Relaxed structures: Zn0.5Cd0.5Se/Cd0.625Mg0.375S0.5625Se0.4375 on Zn0.75Cd0.25Se(001)

Each layer is strained to the substrate's lattice, and an alloy is one quasirandom cell.

Bulk Cd0.625Mg0.375S0.5625Se0.4375, strained in its (001) plane (10 Cd, 6 Mg, 9 S and 7 Se atoms), relaxed in r2SCAN+rVV10:
32
Lattice="8.1515 0 0 0 8.1515 0 0 0 12.1604" pbc="T T T"
Cd 4.088 4.066 0.648
Cd 4.032 0.015 0.726
Cd 8.13 3.998 0.731
Cd 0.041 0.076 0.806
S 2.067 0.065 2.312
Se 2.065 4.013 2.328
Se 6.083 0.004 2.361
Se 6.079 4.071 2.376
Mg 2.122 1.954 3.832
Cd 2.081 6.179 3.827
Mg 6.056 2.03 3.889
Mg 6.049 6.121 3.884
Se 0.029 1.942 5.301
S 4.069 1.952 5.308
S 4.114 6.196 5.373
Se 8.108 6.198 5.381
Cd 4.035 4.055 6.739
Mg 4.102 0.027 6.837
Cd 0.038 4.045 6.864
Mg 8.149 0.026 6.989
S 2.086 0.024 8.253
S 6.083 0.093 8.311
S 2.077 4.052 8.347
Se 6.071 4.007 8.409
Cd 2.101 6.138 9.765
Cd 6.057 6.208 9.829
Cd 2.036 2.012 9.854
Mg 6.089 1.951 9.908
S 4.107 2.009 11.323
S 8.099 2.006 11.312
Se 0.025 6.141 11.374
S 4.056 6.144 11.371

A superlattice of the two layers (27 Cd, 9 Mg, 12 S, 36 Se and 12 Zn atoms), relaxed in r2SCAN:
96
Lattice="8.1515 0 0 0 8.1515 0 0 0 36.2976" pbc="T T T"
Zn 0.022 0.032 0.848
Cd 4.048 0.013 0.801
Cd 4.034 4.049 0.784
Cd 0.034 4.043 0.857
Se 6.213 0.102 2.291
Se 6.088 3.97 2.415
Se 1.934 8.149 2.378
Se 2.057 4.082 2.519
Zn 2.009 2 3.818
Zn 6.145 1.998 3.826
Zn 2.003 6.157 3.83
Cd 6.148 6.151 3.858
Se 4.072 1.919 5.146
Se 0.006 2.032 5.252
Se 3.951 6.224 5.284
Se 0.126 6.106 5.391
Zn 0.034 0.035 6.695
Zn 4.03 0.043 6.703
Zn 0.04 4.026 6.703
Cd 4.026 4.027 6.716
Se 6.112 0.006 7.998
Se 2.028 0.117 8.131
Se 6.231 4.078 8.134
Se 1.909 3.958 8.271
Zn 1.992 1.988 9.705
Cd 6.165 1.992 9.718
Cd 1.992 6.16 9.7
Cd 6.174 6.169 9.71
Se 3.959 2.027 11.132
Se 0.125 1.905 11.284
Se 4.08 6.109 11.271
Se 0.01 6.242 11.426
Cd 4.023 0.04 12.85
Cd 0.044 4.029 12.825
Cd 4.017 4.02 12.837
Zn 0.054 0.046 12.88
Se 6.215 0.133 14.292
Se 6.11 3.964 14.402
Se 1.938 0.006 14.454
Se 2.027 4.078 14.545
Zn 6.138 2.014 15.844
Cd 6.154 6.159 15.83
Zn 2.013 2.021 15.873
Zn 2.008 6.138 15.871
Se 4.084 2.008 17.193
Se 8.14 2.027 17.263
Se 3.98 6.146 17.295
Se 0.106 6.133 17.384
Cd 4.027 0.036 18.932
Cd 4.072 4.048 18.854
Cd 0.052 0.048 18.999
Cd 8.148 4.039 18.958
Se 6.088 0 20.546
S 2.066 0.078 20.523
Se 2.073 4.012 20.559
Se 6.073 4.075 20.569
Mg 2.112 1.957 22.043
Cd 2.086 6.191 22.024
Mg 6.05 2.026 22.07
Mg 6.036 6.125 22.069
Se 0.014 1.945 23.478
S 4.072 1.946 23.485
S 4.12 6.201 23.561
Se 8.096 6.202 23.552
Cd 4.044 4.051 24.907
Mg 4.098 0.028 25.008
Cd 0.034 4.051 25.03
Mg 8.14 0.027 25.143
S 2.079 0.026 26.4
S 6.081 0.094 26.463
S 2.079 4.055 26.503
Se 6.074 3.996 26.578
Cd 2.106 6.143 27.913
Cd 2.048 2.012 28
Cd 6.056 6.208 27.972
Mg 6.101 1.937 28.062
S 8.107 1.997 29.448
S 4.121 2.006 29.469
Se 0.025 6.149 29.511
S 4.061 6.142 29.52
Cd 4.04 0.013 31.031
Cd 8.124 3.998 31.006
Cd 4.105 4.061 30.957
Cd 0.041 0.077 31.109
S 2.068 0.067 32.609
Se 2.053 4.008 32.599
Se 6.089 0.005 32.671
Se 6.102 4.067 32.682
Mg 2.108 1.966 34.104
Cd 2.063 6.167 34.097
Mg 6.064 2.026 34.193
Mg 6.062 6.121 34.177
S 4.052 2.03 35.545
Se 0.044 1.926 35.605
S 4.105 6.109 35.604
Se 8.114 6.22 35.692
